Relaxed structures: amorphous SiO2/HfO2 with an oxide layer of 75% Al and 25% Ra

Each slab has the added oxide between SiO2 below and HfO2 above. Learned potentials melted, quenched and relaxed it. DFT then relaxed only its middle, for up to 12 steps.

A slab (Al6Hf24O107Ra2Si24), relaxed in r2SCAN:
163
Lattice="10.5 0 0 0 10.5 0 0 0 29" pbc="T T F"
O 2.17 0.05 5.316
O 4.675 0.869 5.342
O 9.89 1.242 5.276
O 7.197 1.579 5.519
O 4.207 8.718 5.678
O 5.341 3.475 5.797
Si 3.661 10.243 5.946
Si 0.76 0.581 5.969
Si 5.706 1.906 6.061
O 4.379 6.017 6.056
O 2.787 3.875 6.158
Si 8.631 1.666 6.269
Si 4.265 4.461 6.511
Si 4.683 7.5 6.668
O 0.191 9.733 6.676
O 0.354 4.46 6.827
O 1.183 1.843 6.894
O 8.65 3.185 6.858
O 6.298 7.531 6.93
Si 1.56 3.396 7.106
O 8.454 5.859 7.233
O 8.646 0.603 7.511
Si 9.352 4.511 7.462
O 3.704 10.429 7.572
O 5.608 1.663 7.679
Si 7.62 7.162 7.817
O 8.622 8.437 7.814
Si 9.533 9.768 7.818
O 3.813 7.754 8.024
O 4.452 4.374 8.135
Si 4.726 0.668 8.602
O 2.054 3.38 8.651
O 9.582 4.357 9.058
Si 3.585 3.453 9.219
O 7.288 6.741 9.328
O 5.232 9.801 9.335
Si 4.243 8.463 9.415
O 9.993 9.805 9.395
O 4.059 1.887 9.511
O 4.911 7.241 10.22
O 2.932 8.918 10.231
O 3.603 4.317 10.6
Si 10.195 4.4 10.551
O 1.1 5.224 10.656
Si 6.44 7.037 10.656
Si 10.23 9.527 10.98
O 10.448 2.93 11.057
O 0.664 8.194 11.176
O 6.859 8.457 11.249
O 6.869 0.659 11.33
O 7.288 3.384 11.317
Si 2.478 5.155 11.486
O 9.159 5.217 11.524
Si 2.226 8.199 11.483
O 0.409 0.28 11.679
O 6.607 5.879 11.747
O 2.795 6.74 11.816
O 9.016 9.076 11.987
Si 6.437 9.773 12.026
Si 7.73 4.753 12.113
O 4.835 9.693 12.116
Si 7.177 2.021 12.2
Al 10.325 1.788 12.3
O 3.316 1.355 12.673
O 2.401 9.209 12.848
O 8.629 1.721 12.854
O 2.582 4.402 12.894
Si 3.698 10.371 13.036
O 5.948 2.247 13.223
Hf 4.106 3.16 13.442
Si 8.703 8.957 13.572
O 7.106 9.646 13.613
O 7.754 4.508 13.71
O 0.627 2.21 13.788
Al 1.1 9.374 14.289
O 9.911 9.781 14.296
O 8.623 7.567 14.357
O 4.924 4.653 14.496
O 4.312 10.12 14.519
O 1.979 0.242 14.928
Si 1.678 1.845 14.929
O 3.057 2.678 15.038
Al 6.589 4.686 14.992
Al 5.916 9.813 15.434
Ra 8.713 1.892 15.525
O 1.82 8.31 15.478
Al 3.148 9.494 15.925
Ra 2.399 5.394 16.007
O 6.227 0.925 16.061
O 6.968 6.061 16.086
Al 8.144 7.421 16.058
O 0.919 2.137 16.306
O 6.655 3.588 16.421
O 4.71 8.779 16.353
O 7.164 8.858 16.369
O 9.389 7.453 17.4
O 2.5 9.955 17.523
O 4.432 3.506 17.726
Hf 5.884 5.109 17.726
Hf 5.869 1.897 17.763
O 9.54 3.331 17.777
O 4.468 6.692 17.806
O 10.222 0.071 17.961
Hf 5.818 8.457 18.054
Hf 0.889 8.747 18.132
Hf 0.654 2.207 18.237
O 1.696 6.906 18.166
O 5.143 10.49 18.231
O 1.729 3.893 18.479
O 7.611 1.478 18.675
O 6.881 6.643 18.659
O 6.688 3.894 19.046
O 7.499 9.004 19.175
Hf 8.687 7.115 19.301
Hf 8.79 -0.001 19.373
O 2.202 1.539 19.39
Hf 3.365 3.368 19.439
Hf 8.543 3.455 19.428
Hf 3.243 7.021 19.424
Hf 3.456 10.456 19.366
O 2.11 8.866 19.722
O 9.423 5.283 19.845
O 4.627 8.559 19.809
O 9.984 8.683 19.827
O 4.684 1.789 19.867
O 9.864 1.821 19.946
O 4.195 5.221 19.919
O 8.646 3.474 21.547
O 8.64 6.984 21.548
O 8.636 10.484 21.546
O 3.395 3.48 21.551
O 3.388 6.989 21.555
O 3.386 10.487 21.552
O 0.673 3.481 21.739
O 5.923 3.482 21.739
O 0.666 6.983 21.747
O 5.915 6.984 21.749
O 0.664 10.484 21.746
O 5.914 10.483 21.748
Hf 4.802 1.734 22.035
Hf 10.052 1.733 22.032
Hf 4.806 5.231 22.036
Hf 10.057 5.229 22.03
Hf 4.799 8.735 22.04
Hf 10.051 8.734 22.032
Hf 2.139 3.481 23.134
Hf 7.39 3.478 23.131
Hf 2.137 6.984 23.137
Hf 7.39 6.981 23.133
Hf 2.135 10.485 23.136
Hf 7.387 10.482 23.133
O 3.43 1.734 23.509
O 8.68 1.728 23.505
O 3.434 5.232 23.505
O 8.685 5.228 23.499
O 3.428 8.739 23.512
O 8.681 8.733 23.503
O 0.988 1.737 23.561
O 6.24 1.735 23.56
O 0.993 5.231 23.56
O 6.245 5.23 23.56
O 0.988 8.734 23.56
O 6.24 8.733 23.563

A slab (Al6Hf24O107Ra2Si24), relaxed in r2SCAN:
163
Lattice="10.5 0 0 0 10.5 0 0 0 29" pbc="T T F"
O 2.688 8.373 5.304
O 5.634 8.903 5.343
O 8.114 7.74 5.401
O 8.917 5.226 5.636
O 0.233 7.231 5.625
O 9.83 2.774 5.848
O 2.514 5.866 5.974
Si 4.132 8.754 6.006
O 1.936 1.716 6.124
O 7.098 3.295 6.052
Si 9.237 6.753 6.064
Si 7.04 8.724 6.148
Si 1.753 7.309 6.151
O 4.581 2.198 6.313
Si 8.638 3.799 6.349
O 4.945 4.82 6.294
O 7.721 10.191 6.367
O 3.812 10.216 6.614
O 10.269 0.332 6.72
Si 0.407 1.832 6.676
Si 5.612 3.394 6.718
Si 3.354 1.25 6.825
Si 3.883 5.871 6.869
O 4.424 7.41 6.894
Si 8.854 0.055 7.479
O 9.16 6.843 7.687
O 6.888 8.104 7.669
O 1.863 7.658 7.771
O 8.757 3.938 7.976
O 0.353 2.418 8.214
O 8.46 1.379 8.329
O 5.71 3.415 8.322
O 3.043 1.366 8.393
O 3.432 5.638 8.424
Si 8.254 7.881 8.541
O 9.001 9.326 8.524
Si 9.342 2.672 8.807
Si 2.546 6.866 9.049
Si 5.491 3.796 9.85
Si 3.548 1.354 9.93
O 5.532 5.447 9.946
O 7.864 7.069 9.882
O 3.324 8.066 9.885
O 4.466 10.475 10.047
O 1.605 6.205 10.186
O 4.269 2.792 10.267
O 9.323 2.997 10.338
Si 6.504 6.578 10.645
Si 4.413 8.955 10.685
O 5.722 7.991 10.758
O 2.247 1.282 10.898
O 6.702 3.408 10.865
Si 1.064 6.098 11.732
Si 9.864 3.385 11.78
O 0.322 4.646 11.794
O 6.972 5.789 12.015
O 0.072 7.345 12.014
Si 1.363 1.053 12.229
Si 7.048 4.17 12.26
O 4.222 9.316 12.276
O 0.912 10.034 12.33
O 0.066 2.054 12.355
O 4.876 1.402 12.661
O 8.558 3.716 12.72
O 3.4 3.801 13.002
O 2.112 6.163 12.968
Al 0.695 8.517 13.082
Si 4.978 10.387 13.266
Si 4.595 2.85 13.388
O 6.024 3.625 13.378
O 2.173 1.528 13.543
O 6.397 9.943 13.82
Al 2.714 4.976 14.172
O 3.886 10.341 14.535
O 0.912 8.541 14.759
Si 2.919 1.089 14.893
O 4.168 2.286 14.967
O 4.151 5.58 14.973
O 9.215 10.426 15.23
Ra 9.79 2.738 15.348
Al 7.466 9.954 15.322
O 1.673 4.399 15.527
Ra 4.501 8.057 15.645
O 1.661 0.629 15.822
Al 0.237 9.76 15.764
O 7.153 8.319 15.95
O 6.253 3.754 16.13
O 6.659 0.866 16.166
Al 4.925 4.891 16.337
Al 5.376 2.156 16.456
O 3.89 1.408 17.351
O 3.914 3.909 17.405
O 5.778 6.015 17.45
O 0.556 9.457 17.493
Hf 1.882 4.51 17.608
O 1.092 2.553 17.701
O 8.677 2.733 17.735
O 0.603 6.205 17.655
O 3.125 6.329 17.701
O 8.328 5.977 17.811
O 3.082 9.35 17.82
Hf 7.155 7.771 17.944
O 5.84 9.463 17.867
O 8.376 9.557 17.873
Hf 1.997 0.7 17.999
O 6.107 2.424 18.129
Hf 7.184 4.254 18.13
Hf 1.773 7.783 18.24
Hf 7.009 0.596 18.302
Hf 4.414 2.572 19.278
Hf 9.944 2.602 19.298
O 0.436 4.361 19.295
Hf 4.451 5.96 19.285
Hf 9.745 6.039 19.283
Hf 9.714 9.563 19.342
O 0.412 0.734 19.361
O 5.606 7.639 19.434
Hf 4.491 9.445 19.352
O 5.708 4.368 19.537
O 0.361 7.847 19.632
O 5.567 0.674 19.715
O 3.046 0.876 19.74
O 3.085 4.25 19.722
O 8.349 7.787 19.713
O 8.408 0.81 19.784
O 8.436 4.271 19.788
O 3.071 7.748 19.826
O 4.251 2.539 21.428
O 9.502 2.531 21.43
O 4.257 6.031 21.428
O 9.506 6.034 21.427
O 4.256 9.53 21.43
O 9.505 9.531 21.429
O 1.726 2.532 21.625
O 6.976 2.533 21.624
O 1.732 6.035 21.619
O 6.981 6.034 21.627
O 1.729 9.533 21.625
O 6.979 9.532 21.621
Hf 2.842 0.783 21.914
Hf 8.093 0.783 21.914
Hf 2.845 4.284 21.912
Hf 8.093 4.283 21.913
Hf 2.848 7.784 21.913
Hf 8.098 7.783 21.915
Hf 0.256 2.531 23.014
Hf 5.505 2.533 23.011
Hf 0.263 6.033 23.009
Hf 5.51 6.033 23.013
Hf 0.26 9.53 23.013
Hf 5.513 9.531 23.012
O 1.406 0.782 23.441
O 4.216 0.788 23.383
O 6.656 0.781 23.437
O 9.465 0.784 23.387
O 1.407 4.283 23.435
O 4.213 4.286 23.388
O 6.655 4.282 23.438
O 9.466 4.286 23.384
O 1.413 7.781 23.436
O 4.221 7.782 23.388
O 6.662 7.784 23.439
O 9.472 7.784 23.387

A slab (Al6Hf24O107Ra2Si24), relaxed in r2SCAN:
163
Lattice="10.5 0 0 0 10.5 0 0 0 29" pbc="T T F"
O 8.064 9.692 5.23
O 6.904 7.275 5.472
O 8.141 2.042 5.672
O 1.685 6.778 5.741
O 9.667 7.594 5.746
O 1.143 9.414 5.735
O 4.306 6.373 5.868
Si 8.178 8.204 5.936
O 1.596 1.596 6.049
O 2.412 4.269 6.109
Si 8.206 0.493 6.225
Si 0.683 7.931 6.269
O 10.346 3.455 6.424
Si 2.838 5.842 6.395
Si 5.647 7.048 6.524
Si 0.858 0.258 6.617
O 9.749 0.4 6.739
Si 1.409 3.101 6.682
Si 8.802 3.103 6.748
O 8.108 4.556 6.923
O 6.993 0.261 7.32
O 5.395 8.51 7.253
O 7.948 8.412 7.556
O 6.148 6.028 7.672
O 0.767 7.976 7.899
O 2.857 6.079 7.989
Si 6.639 9.309 7.988
O 8.52 2.298 8.145
O 1.36 10.481 8.14
Si 7.375 5.182 8.24
O 1.627 2.932 8.269
Si 1.867 4.712 8.841
Si 0.899 9.18 8.99
O 6.852 3.969 9.174
O 0.466 5.247 9.235
O 8.311 6.122 9.192
Si 7.798 2.686 9.522
O 6.37 9.451 9.548
O 10.161 9.697 9.946
O 2.009 8.536 10.008
O 6.848 1.525 10.114
O 2.831 4.478 10.168
O 8.956 2.933 10.648
Si 6.631 0.052 10.686
Si 8.355 6.534 10.73
O 4.284 7.205 10.911
O 6.872 7.039 11.129
Si 2.759 7.751 11.167
O 9.306 7.725 11.299
Si 9.425 9.347 11.342
O 7.953 10.067 11.509
O 5.298 0.052 11.611
Si 2.162 4.796 11.582
Si 9.576 3.913 11.746
O 8.773 5.326 11.726
O 1.973 6.471 11.83
O 0.653 4.218 11.859
Si 5.519 7.073 11.941
O 3.026 8.946 12.276
Si 4.441 9.632 12.635
O 3.067 4.194 12.75
O 10.152 9.727 12.733
O 1.751 1.254 12.906
O 5.483 5.749 12.881
O 5.476 8.388 12.969
O 9.252 3.382 13.247
Al 0.389 0.468 13.681
O 4.142 0.126 13.881
Ra 10.47 6.22 14.048
Si 2.756 0.977 14.139
Al 3.223 3.885 14.416
Si 5.725 5.448 14.43
O 9.804 1.341 14.763
Si 9.144 2.856 14.782
O 5.061 3.986 14.877
O 1.682 10.451 14.924
O 3.025 2.28 14.997
O 7.244 5.435 14.955
Ra 7.25 10.185 15.031
O 7.582 2.534 15.075
O 2.453 5.243 15.192
O 5.013 6.546 15.391
O 9.833 3.974 15.752
O 0.154 8.277 15.799
Al 6.114 2.85 15.905
Al 3.308 6.525 15.921
O 7.979 7.921 16.126
O 2.949 8.172 16.079
Al 1.586 9.218 16.154
O 5.457 1.295 16.261
Al 7.215 6.405 16.404
Hf 9.566 7.904 17.419
O 8.551 5.941 17.502
O 6.28 3.488 17.562
O 0.537 6.236 17.746
O 3.493 6.209 17.693
O 8.83 9.896 17.705
O 0.961 9.994 17.656
O 8.771 2.608 17.792
O 6.058 6.366 17.803
O 6.039 9.64 17.841
O 0.81 2.695 17.87
O 3.73 2.854 17.929
Hf 9.978 4.357 17.878
O 3.552 9.806 17.881
Hf 4.663 0.95 18.058
Hf 9.988 1.019 18.217
Hf 4.652 8.096 18.194
Hf 4.648 4.598 18.312
Hf 7.404 2.787 19.294
Hf 1.854 6.327 19.304
O 8.44 7.929 19.286
Hf 7.424 9.732 19.298
Hf 2.158 2.814 19.358
Hf 7.42 6.201 19.405
Hf 2.071 9.765 19.376
O 8.538 4.489 19.516
O 3.208 7.97 19.543
O 3.159 1.041 19.593
O 8.478 0.997 19.648
O 5.957 1.172 19.614
O 0.677 4.532 19.718
O 3.183 4.626 19.67
O 0.658 0.951 19.832
O 5.957 4.562 19.837
O 5.913 7.999 19.816
O 0.712 8.064 19.757
O 1.82 2.789 21.451
O 7.076 2.785 21.459
O 1.825 6.284 21.451
O 7.076 6.279 21.456
O 1.82 9.782 21.45
O 7.07 9.788 21.458
O 4.546 2.785 21.645
O 9.797 6.288 21.648
O 9.79 9.785 21.643
O 9.796 2.789 21.655
O 4.548 6.285 21.653
O 4.544 9.787 21.653
Hf 0.406 1.035 21.931
Hf 5.661 1.037 21.942
Hf 0.411 4.539 21.936
Hf 5.663 4.534 21.939
Hf 0.41 8.038 21.933
Hf 5.659 8.036 21.939
Hf 3.073 2.784 23.035
Hf 8.324 2.786 23.046
Hf 3.072 6.284 23.039
Hf 8.326 6.285 23.041
Hf 3.07 9.784 23.038
Hf 8.324 9.784 23.04
O 1.773 1.035 23.404
O 7.027 1.039 23.418
O 1.775 4.54 23.414
O 7.027 4.535 23.417
O 1.777 8.037 23.408
O 7.029 8.034 23.409
O 4.215 1.039 23.463
O 9.468 1.03 23.459
O 4.217 4.53 23.458
O 9.47 4.54 23.464
O 4.218 8.034 23.463
O 9.471 8.037 23.461

A slab (Al6Hf24O107Ra2Si24), relaxed in r2SCAN:
163
Lattice="10.5 0 0 0 10.5 0 0 0 29" pbc="T T F"
O 3.106 8.949 5.209
O 0.48 10.253 5.238
O 5.95 8.423 5.36
O 4.925 0.256 5.69
O 8.492 9.428 5.797
O 8.967 1.576 5.938
Si 4.584 9.181 5.887
Si 1.683 9.349 5.932
O 7.892 6.78 6.035
Si 9.61 0.079 6.117
Si 7.364 8.308 6.204
O 0.907 7.991 6.326
O 6.48 2.259 6.453
O 8.209 4.13 6.629
O 10.202 5.732 6.748
Si 5.309 1.259 6.894
Si 8.014 2.541 6.861
Si 8.597 5.654 6.979
O 2.145 10.183 7.244
O 3.987 2.076 7.262
Si 0.682 6.831 7.404
O 4.511 8.769 7.481
O 10.131 0.107 7.674
O 2.105 6.207 7.776
O 7.072 8.589 7.788
Si 1.116 0.447 8.237
O 5.833 0.377 8.157
O 1.533 2.036 8.222
O 8.243 2.182 8.432
Si 5.747 9.278 8.426
Si 3.064 2.583 8.46
O 3.358 4.165 8.528
O 8.265 6.064 8.529
O 0.012 7.313 8.809
Si 2.675 5.5 9.095
Si 9.137 6.92 9.552
O 1.298 5.048 9.78
O 1.123 10.461 9.803
O 3.551 2.023 9.889
Si 7.739 1.922 10.022
O 5.572 8.902 9.963
O 3.723 6.179 10.098
O 8.553 8.296 10.072
O 6.149 2.016 10.237
O 8.238 0.409 10.364
O 9.483 5.881 10.738
Si 4.73 2.348 10.975
Si 0.505 5.543 11.053
Si 8.457 9.505 11.12
O 8.34 2.872 11.249
O 4.87 3.993 11.219
Si 0.868 0.054 11.391
Si 4.575 5.604 11.399
O 5.79 6.729 11.517
Si 5.766 8.39 11.508
O 1.208 6.787 11.83
O 9.978 9.707 11.821
O 0.984 1.578 11.922
O 0.787 4.268 12.016
O 7.196 9.056 12.029
O 4.319 1.341 12.169
O 1.863 9.63 12.301
O 4.611 8.952 12.443
O 3.703 5.698 12.731
Si 8.341 3.322 12.846
Si 0.769 2.876 12.877
Al 0.679 8.173 12.936
Al 3.639 10.334 12.863
O 8.343 4.941 12.986
O 9.576 7.453 13.209
O 9.766 2.71 13.474
Hf 1.911 5.634 13.581
O 7.18 2.725 13.799
O 1.991 3.266 13.877
Si 9.187 6.036 13.908
O 0.045 5.235 14.294
O 1.632 7.497 14.309
O 3.258 0.031 14.52
O 4.965 3.854 14.778
Si 6.197 2.837 15.145
Al 3.273 3.649 15.134
O 8.377 6.293 15.263
O 5.555 1.378 15.44
O 2.73 5.347 15.39
Ra 5.609 6.663 15.709
Hf 3.871 0.743 16.193
O 3.016 2.482 16.359
O 6.983 3.395 16.44
O 0.043 8.532 16.358
Hf 1.722 6.986 16.461
Al 9.165 7.283 16.581
Ra 9.927 3.625 16.664
O 7.6 8.171 16.727
O 3.26 8.331 16.693
O 0.003 6.114 16.953
O 1.887 0.018 18.031
O 4.85 0.137 17.955
O 2.507 5.406 17.964
O 8.178 4.967 18.105
O 5.287 5.256 18.092
O 8.816 10.391 18.126
Al 6.681 3.884 18.242
Hf 0.119 9.36 18.17
O 5.394 8.131 18.386
Hf 7.332 8.861 18.527
O 5.099 2.931 18.623
Al 3.739 4.128 18.619
O 9.244 7.795 18.627
O 1.516 7.892 18.587
Hf 3.525 8.996 18.582
O 10.419 2.18 19.145
O 7.344 2.351 19.16
O 2.683 2.799 19.2
Hf 5.372 1.221 19.588
Hf 8.822 1.176 19.689
Hf 1.69 1.286 19.675
Hf 8.685 6.045 19.654
Hf 1.926 6.232 19.696
Hf 5.362 6.498 19.727
O 7.178 7.468 19.962
O 3.557 7.562 20.002
O 3.567 0.048 20.148
O 0.084 5.382 20.127
O 6.952 10.396 20.064
O 6.909 4.987 20.23
O 3.642 5.052 20.201
O 0.061 10.248 20.155
O 1.789 1.039 21.811
O 5.29 1.038 21.815
O 8.79 1.039 21.815
O 1.791 6.29 21.821
O 5.29 6.286 21.818
O 8.793 6.29 21.817
O 1.793 3.763 22.01
O 5.292 3.76 22.012
O 8.793 3.763 22.015
O 1.793 9.011 22.013
O 5.293 9.01 22.009
O 8.791 9.011 22.012
Hf 0.042 4.878 22.302
Hf 3.543 4.877 22.3
Hf 7.043 4.875 22.3
Hf 0.041 10.126 22.296
Hf 3.544 10.124 22.295
Hf 7.043 10.126 22.298
Hf 1.792 2.288 23.397
Hf 5.292 2.288 23.401
Hf 8.792 2.288 23.401
Hf 1.791 7.54 23.405
Hf 5.292 7.539 23.402
Hf 8.791 7.539 23.402
O 0.042 0.993 23.768
O 3.542 0.992 23.766
O 7.043 0.992 23.772
O 0.045 3.433 23.825
O 3.542 3.434 23.825
O 7.041 3.433 23.827
O 0.041 6.244 23.776
O 3.543 6.243 23.774
O 7.042 6.243 23.771
O 0.041 8.687 23.825
O 3.543 8.685 23.826
O 7.04 8.684 23.826

A slab (Al6Hf24O107Ra2Si24), relaxed in r2SCAN:
163
Lattice="10.5 0 0 0 10.5 0 0 0 29" pbc="T T F"
O 5.563 3.87 5.313
O 8.309 4.967 5.327
O 2.836 3.386 5.547
O 0.028 6.51 5.586
O 0.514 9.245 5.702
O 0.252 3.848 5.81
O 1.137 1.319 6.004
Si 7.028 4.199 6.014
Si 9.777 5.136 6.048
O 6.629 0.207 6.207
O 9.182 0.542 6.226
O 7.637 2.713 6.223
Si 4.324 3.213 6.189
O 4.456 1.588 6.317
Si 1.472 2.885 6.283
Si 0.607 7.782 6.416
O 4.326 9.26 6.366
Si 0.201 0.11 6.537
Si 7.81 1.194 6.722
O 2.194 7.564 6.734
Si 5.103 0.162 6.759
O 6.644 5.121 7.309
Si 3.623 8.075 7.305
O 4.559 6.758 7.519
O 4.365 4.037 7.611
O 9.522 5.233 7.636
O 10.154 7.907 7.74
O 1.792 2.909 7.875
Si 5.218 5.362 8.078
O 0.399 10.289 8.159
O 7.838 1.337 8.324
O 5.194 0.178 8.366
O 10.029 2.862 8.495
O 3.38 8.829 8.731
O 7.593 6.757 8.846
Si 8.588 5.474 8.934
Si 10.381 8.952 8.972
Si 0.923 3.514 9.071
O 1.138 5.149 9.127
Si 8.698 2.429 9.287
Si 4.564 9.636 9.449
O 8.077 4.003 9.493
O 5.457 5.76 9.654
O 0.999 7.985 9.732
O 5.69 8.514 9.822
Si 6.409 7.082 9.952
O 9.125 8.925 10.009
Si 0.816 6.4 10.131
O 9.571 6.269 10.202
O 1.106 2.967 10.568
O 3.79 10.387 10.61
O 9.261 1.757 10.673
Si 8.896 7.699 11.116
O 7.348 7.228 11.285
O 1.135 0.5 11.414
Si 0.246 1.9 11.473
O 1.348 6.194 11.563
Si 2.628 10.328 11.762
O 2.414 8.864 12.364
O 9.647 8.017 12.456
O 3.311 0.94 12.747
O 3.726 6.138 12.684
Al 2.296 7.098 12.721
O 0.006 2.383 12.984
O 5.983 1.976 13.165
Si 4.756 0.952 13.542
O 5.385 9.956 13.527
O 8.083 3.522 13.747
O 5.464 4.429 13.834
Si 6.532 3.266 14.105
Si 4.366 5.625 14.077
Al 10.164 7.562 14.134
O 1.276 6.871 14.161
Al 9.743 3.383 14.338
Ra 8.257 0.212 14.557
O 8.922 6.444 14.583
O 5.154 6.941 14.573
O 4.21 1.389 14.987
Ra 1.606 0.625 15.066
O 3.214 5.185 15.118
Hf 5.173 8.756 15.166
O 0.325 4.465 15.288
O 10.185 8.889 15.298
Al 1.62 5.715 15.618
O 7.171 8.168 15.604
O 9.707 2.241 15.706
O 6.521 2.66 15.656
O 3.31 9.048 15.715
Si 7.875 6.687 15.756
O 6.943 5.459 16.129
O 6.299 10.377 16.195
Al 5.303 1.39 16.34
O 1.207 6.985 16.928
O 1.538 2.029 17.237
Hf 0.029 3.394 17.199
O 8.649 7.173 17.189
O 5.126 8.11 17.44
Hf 10.364 8.56 17.376
O 4.344 0.337 17.5
O 4.764 2.752 17.48
Hf 6.582 3.973 17.478
O 1.838 4.613 17.467
O 8.742 9.977 17.492
O 4.808 5.115 17.649
O 1.411 9.864 17.577
O 8.676 4.356 17.673
Hf 7.02 8.859 17.737
Hf 3.311 9.081 17.742
Al 3.406 3.853 18.119
O 6.895 2.075 18.547
O 10.064 2.141 18.794
Hf 1.502 6.137 18.939
Hf 8.533 0.874 19.037
Hf 1.406 0.993 18.966
Hf 8.65 5.967 18.988
Hf 5.019 6.474 19.031
O 3.153 7.462 18.98
Hf 4.811 1.336 19.128
O 6.934 7.353 19.087
O 10.297 7.396 19.059
O 3.107 2.385 19.278
O 6.753 4.883 19.404
O 6.751 10.119 19.375
O 10.399 4.891 19.472
O 3.263 4.992 19.55
O 10.275 10.218 19.538
O 3.229 10.257 19.52
O 1.511 0.837 21.121
O 5.016 0.834 21.12
O 8.515 0.838 21.121
O 1.52 6.087 21.134
O 5.019 6.086 21.134
O 8.522 6.091 21.14
O 1.515 3.56 21.325
O 5.018 3.559 21.323
O 8.518 3.564 21.329
O 1.52 8.807 21.318
O 5.018 8.805 21.318
O 8.519 8.81 21.326
Hf 3.268 4.675 21.614
Hf 6.768 4.678 21.619
Hf 10.268 4.678 21.622
Hf 3.269 9.924 21.6
Hf 6.767 9.923 21.604
Hf 10.27 9.925 21.602
Hf 1.515 2.085 22.709
Hf 5.016 2.085 22.707
Hf 8.515 2.085 22.71
Hf 1.521 7.341 22.716
Hf 5.019 7.339 22.717
Hf 8.521 7.342 22.722
O 3.266 0.792 23.072
O 6.765 0.791 23.077
O 10.263 0.79 23.077
O 3.266 3.233 23.138
O 6.765 3.232 23.142
O 10.266 3.232 23.143
O 3.271 6.044 23.089
O 6.769 6.044 23.094
O 10.276 6.045 23.097
O 3.269 8.489 23.137
O 6.767 8.487 23.138
O 10.273 8.488 23.136

A slab (Al6Hf24O107Ra2Si24), relaxed in r2SCAN:
163
Lattice="10.5 0 0 0 10.5 0 0 0 29" pbc="T T F"
O 8.124 0.929 5.255
O 7.974 6.078 5.399
O 0.269 1.223 5.527
O 9.106 3.44 5.455
O 7.489 8.835 5.472
O 5.513 0.102 5.568
Si 9.298 1.867 5.893
Si 7.098 10.354 5.917
O 2.879 0.58 6.067
O 4.642 2.486 6.16
Si 8.251 4.642 6.177
O 5.643 7.14 6.192
Si 7.268 7.373 6.152
O 1.047 9.253 6.332
Si 1.318 0.357 6.447
O 6.774 4.021 6.377
O 4.247 4.987 6.414
Si 4.408 0.924 6.451
O 2.831 7.26 6.511
Si 5.257 3.793 6.846
Si 4.265 6.544 6.834
Si 1.547 7.996 7.238
O 7.22 0.104 7.529
O 9.171 1.807 7.513
O 0.276 7.023 7.52
O 9.016 5.047 7.567
O 8.074 7.434 7.586
O 4.71 0.629 8.041
O 1.049 0.831 7.984
Si 9.333 6.546 8.141
O 5.75 8.758 8.345
O 5.366 3.629 8.459
O 4.401 6.579 8.456
O 2.059 8.61 8.645
Si 6.03 10.327 8.582
Si 10.263 1.562 8.666
O 2.837 3.448 9.019
O 0.183 3.056 9.126
Si 5.134 7.684 9.358
Si 4.32 3.55 9.664
O 9.371 6.634 9.752
O 9.739 0.654 9.905
Si 1.492 3.511 9.924
O 6.396 0.086 10.133
Si 2.541 8.759 10.169
O 6.26 7.047 10.295
O 4.128 8.527 10.296
O 1.366 5.009 10.46
O 4.536 2.234 10.6
O 4.468 4.816 10.663
O 2.238 10.257 10.688
O 1.651 2.423 11.113
O 1.912 7.584 11.05
O 9.736 8.791 11.189
Si 9.427 7.185 11.289
Si 9.637 10.4 11.352
Si 1.567 6.119 11.629
Si 1.833 0.94 11.713
Si 6.629 10.384 11.739
Si 6.488 7.262 11.887
O 8.195 0.228 12.024
O 0.047 6.378 12.145
O 8.048 6.919 12.094
Si 4.505 2.031 12.2
O 6.273 8.862 12.218
O 0.373 0.472 12.284
Si 4.339 5.06 12.272
O 2.814 5.578 12.535
O 5.711 0.985 12.553
O 5.443 6.23 12.641
O 3.134 1.218 12.706
O 4.574 3.525 12.894
O 1.214 6.463 14.727
O 3.679 8.241 14.765
O 7.087 6.658 15.204
O 1.231 9.437 15.182
Al 2.103 7.858 15.271
Ra 3.822 0.286 15.496
O 4.29 5.541 15.546
Hf 5.279 7.32 15.631
O 5.977 9.412 15.699
O 9.407 4.936 15.949
O 8.702 10.492 16.157
Al 8.233 6.181 16.337
Hf 10.203 9.272 16.347
Al 3.812 4.207 16.444
Hf 0.708 5.617 16.372
O 1.998 3.934 16.5
O 4.638 2.666 16.574
O 9.46 7.484 16.693
Al 7.088 10.057 16.807
O 1.676 7.486 17.031
Ra 8.855 2.607 17.316
O 5.196 7.428 17.518
O 6.508 0.924 17.839
O 7.894 6.138 18.105
O 3.748 4.294 18.311
O 0.274 4.508 18.284
O 7.49 9.122 18.288
O 0.085 9.453 18.298
O 6.811 3.767 18.37
O 3.389 9.285 18.421
Hf 5.282 2.535 18.518
Hf 1.855 3.185 18.509
Al 1.826 8.173 18.756
O 0.626 1.679 18.86
O 3.263 1.725 18.917
Hf 8.944 7.775 18.882
Al 4.655 7.877 19.06
O 0.384 7.119 19.297
O 3.053 7.055 19.505
O 8.649 1.134 19.737
Hf 7.117 5.139 19.823
Hf 7.062 10.485 19.815
Hf 3.643 0.033 19.949
O 5.498 6.44 19.931
Hf 10.381 0.17 19.958
Hf 3.827 5.307 20.049
O 5.418 1.148 20.106
Hf 10.358 5.308 20.072
O 1.855 4.183 20.344
O 5.236 9.11 20.298
O 5.312 3.894 20.439
O 8.84 3.99 20.409
O 8.669 6.5 20.395
O 8.861 9.195 20.442
O 1.753 9.491 20.362
O 0.07 5.128 22.081
O 3.567 5.136 22.079
O 7.066 5.138 22.081
O 0.066 10.378 22.078
O 3.566 10.385 22.074
O 7.066 10.385 22.076
O 0.068 2.602 22.272
O 3.567 2.61 22.275
O 7.07 2.611 22.269
O 0.067 7.852 22.263
O 3.568 7.859 22.276
O 7.066 7.859 22.275
Hf 1.817 3.724 22.564
Hf 5.318 3.728 22.56
Hf 8.82 3.726 22.563
Hf 1.816 8.972 22.556
Hf 5.316 8.976 22.562
Hf 8.818 8.974 22.557
Hf 0.066 1.135 23.663
Hf 3.566 1.137 23.66
Hf 7.067 1.141 23.659
Hf 0.067 6.389 23.661
Hf 3.566 6.387 23.665
Hf 7.066 6.391 23.666
O 1.819 5.095 24.035
O 5.315 5.097 24.034
O 8.817 5.097 24.034
O 1.815 10.342 24.028
O 5.314 10.347 24.031
O 8.816 10.345 24.029
O 1.815 2.284 24.092
O 5.319 2.288 24.084
O 8.817 2.287 24.089
O 1.812 7.537 24.087
O 5.317 7.539 24.093
O 8.82 7.539 24.085
